Relaxed crystal structures

BaZn2P2 (P-3m1), relaxed in PBE:
{"group": "P-3m1", "cell": {"a": 4.171, "c": 7.438}, "sites": [["Ba", "1a", 0, 0, 0], ["Zn", "2d", "1/3", "2/3", 0.625], ["P", "2d", "1/3", "2/3", 0.286]]}
